Relaxed crystal structures

CrMnAs2 (Pmc21), relaxed in PBE:
{"group": "Pmc2_1", "cell": {"a": 3.462, "b": 6.14, "c": 5.585}, "sites": [["Cr", "2a", 0, 0.9481, 0.754], ["As", "2a", 0, 0.3307, 0.9516], ["Mn", "2b", 0.5, 0.4492, 0.2481], ["As", "2b", 0.5, 0.8299, 0.0487]]}
